Relaxed structures: Fdd2 PtF4(100) on P63/mmc InSe(0001)

4 cells of PtF4(100) on 7 of InSe(0001), with [011] along [5-4-10]; the film is strained by −3.8% and −3.9% in the plane and +3.8% along its normal. The learned potential PET-MAD placed the film on the substrate, for up to three pairs of terminations. DFT then relaxed up to 6 Å on each side of the interface, with the rest of the substrate held and the rest of the film rigid, and the same atoms of each slab alone.

The interface (128 F, 42 In, 32 Pt and 42 Se atoms), relaxed in r2SCAN+rVV10:
244
Lattice="-2.0128 10.4589 0 -8.0513 -6.9726 0 0 0 57.6" pbc="T T F"
Se -8.045 -4.643 6.775
Se -6.032 -1.156 6.775
Se -2.006 -1.156 6.775
Se -8.045 2.33 6.775
Se -4.019 2.33 6.775
Se -6.032 5.816 6.775
Se -2.006 5.816 6.775
In -8.045 -2.317 8.045
In -4.02 -2.317 8.045
In -6.033 1.17 8.045
In -2.007 1.17 8.045
In -8.045 4.656 8.045
In -4.02 4.656 8.045
In -2.007 8.142 8.045
In -8.051 -2.324 10.843
In -4.026 -2.324 10.843
In -6.038 1.162 10.843
In -2.013 1.162 10.843
In -8.051 4.648 10.843
In -4.026 4.648 10.843
In -2.013 8.135 10.843
Se -8.051 -4.648 12.11
Se -6.038 -1.162 12.11
Se -2.013 -1.162 12.11
Se -8.051 2.324 12.11
Se -4.026 2.324 12.11
Se -6.038 5.811 12.11
Se -2.013 5.811 12.11
Se -8.051 -2.324 15.239
Se -4.026 -2.324 15.239
Se -6.038 1.162 15.239
Se -2.013 1.162 15.239
Se -8.051 4.648 15.239
Se -4.026 4.648 15.239
Se -2.013 8.135 15.239
In -8.051 -4.648 16.507
In -6.038 -1.162 16.507
In -2.013 -1.162 16.507
In -8.051 2.324 16.507
In -4.026 2.324 16.507
In -6.038 5.811 16.507
In -2.013 5.811 16.507
In -8.051 -4.648 19.298
In -6.038 -1.162 19.298
In -2.013 -1.162 19.298
In -8.051 2.324 19.298
In -4.026 2.324 19.298
In -6.038 5.811 19.298
In -2.013 5.811 19.298
Se -8.051 -2.324 20.566
Se -4.026 -2.324 20.566
Se -6.038 1.162 20.566
Se -2.013 1.162 20.566
Se -8.051 4.648 20.566
Se -4.026 4.648 20.566
Se -2.013 8.135 20.566
Se -8.051 -4.648 23.695
Se -6.038 -1.162 23.695
Se -2.013 -1.162 23.695
Se -8.051 2.324 23.695
Se -4.026 2.324 23.695
Se -6.038 5.811 23.695
Se -2.013 5.811 23.695
In -4.03 -2.332 24.937
In -2.007 8.138 24.92
In -8.047 -2.332 24.952
In -6.039 1.167 24.995
In -2.013 1.174 24.975
In -4.028 4.644 24.969
In -8.053 4.653 24.992
In -8.008 -2.353 27.736
In -4.05 -2.368 27.714
In -1.977 8.183 27.691
In -6.043 1.193 27.813
In -2.017 1.213 27.779
In -4.012 4.644 27.766
In -8.053 4.675 27.803
Se -2.03 -1.18 28.843
Se -1.96 5.861 28.864
Se -8.059 -4.632 29.045
Se -6.017 -1.173 28.958
Se -8.087 2.349 29.005
Se -4.023 2.343 29.04
Se -6.002 5.81 29.004
F -5.702 -3.503 31.143
F -6.281 1.553 31.155
F -1.471 0.132 31.28
F -2.894 5.192 31.283
F -3.163 7.937 31.495
F -2.349 2.578 31.636
F -7.372 4.342 31.572
F -6.247 -1.038 31.817
F -8.531 0.311 31.997
F -3.523 -1.465 32.075
F -7.663 -4.947 32.215
F -4.702 3.607 32.417
Pt -5.859 -4.647 32.643
Pt -1.754 -1.152 32.635
Pt -6.791 0.541 32.669
Pt -2.891 3.999 32.742
F -9.887 2.762 33.139
F -0.941 4.506 33.147
F -5.915 6.217 33.165
F -4.862 0.886 33.256
F -7.292 2.223 33.68
F -6.302 -3.058 33.785
F -2.244 0.321 33.919
F -3.29 5.587 33.898
F -3.985 8.075 34.199
F -7.33 -0.491 34.275
F -2.852 2.768 34.304
F -8.016 4.653 34.253
Pt -7.857 -2.34 34.809
Pt -8.803 2.902 34.801
Pt -4.825 6.378 34.844
Pt -3.778 1.107 34.889
F -8.402 -4.043 35.409
F -9.496 1.253 35.401
F -4.548 -0.491 35.53
F -5.49 4.757 35.543
F -8.048 -6.54 36.032
F -4.062 -3.011 35.997
F -9.088 -1.299 36.031
F -5.05 2.195 36.005
F -6.57 -2.121 36.345
F -1.985 -1.247 36.331
F -7.546 3.12 36.342
F -2.96 3.969 36.334
F -5.981 -4.758 36.361
F -7.001 0.482 36.354
F -2.532 1.4 36.404
F -3.547 6.621 36.368
Pt -5.47 -3.335 37.444
Pt -1.444 0.151 37.444
Pt -6.476 1.894 37.444
Pt -2.451 5.38 37.444
F -6.894 -3.646 38.644
F -4.88 -1.813 38.643
F -7.401 -1.025 38.634
F -2.869 -0.16 38.644
F -5.381 0.798 38.638
F -7.901 1.583 38.644
F -0.854 1.673 38.643
F -3.375 2.461 38.634
F -5.886 3.417 38.643
F -8.407 4.205 38.634
F -1.356 4.284 38.638
F -3.875 5.07 38.644
F -6.388 6.027 38.638
F -1.86 6.903 38.643
F -4.382 7.691 38.634
F -2.362 9.514 38.638
Pt -5.977 -0.721 39.836
Pt -1.952 2.765 39.836
Pt -6.984 4.508 39.836
Pt -2.958 7.995 39.836
F -7.866 -6.487 41.038
F -5.915 -4.698 41.035
F -8.433 -3.832 41.037
F -3.84 -3 41.038
F -6.359 -2.127 41.035
F -8.872 -1.257 41.038
F -1.889 -1.212 41.035
F -4.408 -0.346 41.037
F -6.921 0.531 41.035
F -9.44 1.397 41.037
F -2.334 1.36 41.035
F -4.847 2.229 41.038
F -7.366 3.103 41.035
F -2.896 4.017 41.035
F -5.414 4.884 41.037
F -3.34 6.589 41.035
Pt -7.483 -5.079 42.235
Pt -3.457 -1.592 42.235
Pt -8.489 0.151 42.235
Pt -4.464 3.637 42.235
F -6.892 -3.556 43.434
F -4.882 -1.903 43.435
F -7.394 -0.945 43.43
F -2.867 -0.07 43.434
F -5.388 0.718 43.425
F -0.856 1.583 43.435
F -7.899 1.673 43.434
F -3.369 2.541 43.43
F -5.888 3.326 43.435
F -1.363 4.205 43.425
F -8.401 4.284 43.43
F -3.873 5.16 43.434
F -6.395 5.948 43.425
F -1.862 6.813 43.435
F -4.375 7.77 43.43
F -2.369 9.434 43.425
Pt -7.99 -2.464 44.628
Pt -3.964 1.022 44.628
Pt -8.996 2.765 44.628
Pt -4.971 6.251 44.628
F -8.079 -6.436 45.637
F -4.053 -2.95 45.637
F -9.085 -1.207 45.637
F -5.06 2.28 45.637
F -8.592 -3.827 45.72
F -4.567 -0.341 45.72
F -9.599 1.402 45.72
F -5.573 4.888 45.72
F -6.605 -2.123 46.068
F -2.579 1.363 46.068
F -7.611 3.107 46.068
F -3.586 6.593 46.068
F -6.149 -4.775 46.522
F -2.123 -1.289 46.522
F -7.155 0.454 46.522
F -3.13 3.941 46.522
Pt -5.36 -3.156 47.174
Pt -1.335 0.331 47.174
Pt -6.367 2.074 47.174
Pt -2.341 5.56 47.174
F -8.296 -5.038 47.782
F -4.27 -1.552 47.782
F -9.302 0.191 47.782
F -5.277 3.678 47.782
F -8.809 -2.222 48.103
F -4.784 1.264 48.103
F -9.816 3.007 48.103
F -5.79 6.494 48.103
F -6.487 -3.32 48.803
F -2.461 0.166 48.803
F -7.493 1.909 48.803
F -3.467 5.395 48.803
F -6.351 -0.73 49.254
F -2.326 2.756 49.254
F -7.358 4.5 49.254
F -3.332 7.986 49.254
Pt -8.47 -3.765 49.36
Pt -4.444 -0.279 49.36
Pt -9.476 1.464 49.36
Pt -5.451 4.95 49.36
F -7.967 -5.171 50.523
F -3.941 -1.684 50.523
F -8.973 0.059 50.523
F -4.948 3.545 50.523
F -8.575 -2.552 50.811
F -4.55 0.935 50.811
F -9.582 2.678 50.811
F -5.556 6.164 50.811

The strained slab of Fdd2 PtF4(100) alone (128 F and 32 Pt atoms), relaxed in r2SCAN+rVV10:
160
Lattice="-2.0128 10.4589 0 -8.0513 -6.9726 0 0 0 33.6" pbc="T T F"
F -5.548 -3.456 7.056
F -1.521 0.029 7.057
F -6.556 1.783 7.065
F -2.527 5.264 7.065
F -6.184 -0.861 7.503
F -2.152 2.623 7.509
F -7.19 4.36 7.504
F -3.169 7.847 7.503
F -7.574 -4.956 8.038
F -3.549 -1.47 8.035
F -8.584 0.279 8.037
F -4.556 3.765 8.037
Pt -5.793 -4.639 8.478
Pt -1.769 -1.153 8.478
Pt -6.803 0.595 8.481
Pt -2.775 4.079 8.483
F -8.859 -2.437 8.996
F -4.835 1.047 8.996
F -9.87 2.79 9
F -5.843 6.277 9.007
F -6.258 -3.049 9.654
F -2.236 0.435 9.651
F -7.262 2.192 9.65
F -3.237 5.671 9.655
F -7.019 -0.6 10.09
F -2.99 2.888 10.095
F -8.021 4.636 10.094
F -3.989 8.118 10.09
Pt -7.796 -2.336 10.636
Pt -3.771 1.15 10.636
Pt -8.799 2.898 10.634
Pt -4.771 6.385 10.638
F -8.482 -3.989 11.258
F -4.464 -0.5 11.258
F -9.487 1.246 11.255
F -5.456 4.732 11.262
F -8.063 -6.521 11.797
F -4.044 -3.034 11.796
F -9.076 -1.284 11.795
F -5.051 2.197 11.792
F -5.978 -4.739 12.149
F -1.961 -1.249 12.147
F -6.99 0.494 12.146
F -6.562 -2.089 12.18
F -2.532 1.397 12.177
F -7.561 3.14 12.174
F -2.961 3.975 12.152
F -3.539 6.628 12.179
Pt -5.455 -3.324 13.233
Pt -1.43 0.162 13.233
Pt -6.462 1.905 13.233
Pt -2.436 5.392 13.233
F -6.88 -3.635 14.434
F -4.865 -1.802 14.433
F -7.386 -1.014 14.423
F -2.854 -0.149 14.434
F -5.367 0.809 14.428
F -7.886 1.594 14.434
F -0.839 1.685 14.433
F -3.361 2.473 14.423
F -5.871 3.428 14.433
F -8.393 4.216 14.423
F -1.341 4.295 14.428
F -3.86 5.081 14.434
F -6.373 6.039 14.428
F -1.846 6.914 14.433
F -4.367 7.702 14.423
F -2.347 9.525 14.428
Pt -5.962 -0.71 15.626
Pt -1.937 2.776 15.626
Pt -6.969 4.519 15.626
Pt -2.943 8.006 15.626
F -7.851 -6.475 16.828
F -5.9 -4.687 16.825
F -8.418 -3.821 16.827
F -3.825 -2.989 16.828
F -6.344 -2.116 16.824
F -8.857 -1.246 16.828
F -1.874 -1.201 16.825
F -4.393 -0.335 16.827
F -6.906 0.542 16.825
F -9.425 1.409 16.827
F -2.319 1.371 16.824
F -4.832 2.24 16.828
F -7.351 3.114 16.824
F -2.881 4.029 16.825
F -5.399 4.895 16.827
F -3.325 6.6 16.824
Pt -7.468 -5.067 18.025
Pt -3.442 -1.581 18.025
Pt -8.474 0.162 18.025
Pt -4.449 3.648 18.025
F -6.878 -3.545 19.224
F -4.867 -1.892 19.225
F -7.379 -0.934 19.219
F -2.852 -0.058 19.224
F -5.373 0.73 19.215
F -0.841 1.594 19.225
F -7.884 1.685 19.224
F -3.354 2.552 19.219
F -5.873 3.338 19.225
F -1.348 4.216 19.215
F -8.386 4.295 19.219
F -3.858 5.171 19.224
F -6.38 5.959 19.215
F -1.848 6.824 19.225
F -4.36 7.782 19.219
F -2.354 9.445 19.215
Pt -7.975 -2.453 20.418
Pt -3.95 1.033 20.418
Pt -8.982 2.776 20.418
Pt -4.956 6.263 20.418
F -8.064 -6.425 21.427
F -4.038 -2.939 21.427
F -9.07 -1.195 21.427
F -5.045 2.291 21.427
F -8.578 -3.816 21.51
F -4.552 -0.33 21.51
F -9.584 1.413 21.51
F -5.558 4.899 21.51
F -6.59 -2.112 21.857
F -2.564 1.375 21.857
F -7.596 3.118 21.857
F -3.571 6.604 21.857
F -6.134 -4.764 22.311
F -2.108 -1.278 22.311
F -7.14 0.465 22.311
F -3.115 3.952 22.311
Pt -5.346 -3.144 22.964
Pt -1.32 0.342 22.964
Pt -6.352 2.085 22.964
Pt -2.326 5.571 22.964
F -8.281 -5.027 23.572
F -4.255 -1.54 23.572
F -9.287 0.203 23.572
F -5.262 3.689 23.572
F -8.794 -2.211 23.892
F -4.769 1.276 23.892
F -9.801 3.019 23.892
F -5.775 6.505 23.892
F -6.472 -3.309 24.593
F -2.446 0.177 24.593
F -7.478 1.92 24.593
F -3.453 5.407 24.593
F -6.336 -0.719 25.044
F -2.311 2.768 25.044
F -7.343 4.511 25.044
F -3.317 7.997 25.044
Pt -8.455 -3.754 25.15
Pt -4.429 -0.268 25.15
Pt -9.461 1.475 25.15
Pt -5.436 4.961 25.15
F -7.952 -5.159 26.313
F -3.926 -1.673 26.313
F -8.958 0.07 26.313
F -4.933 3.556 26.313
F -8.56 -2.54 26.6
F -4.535 0.946 26.6
F -9.567 2.689 26.6
F -5.541 6.175 26.6
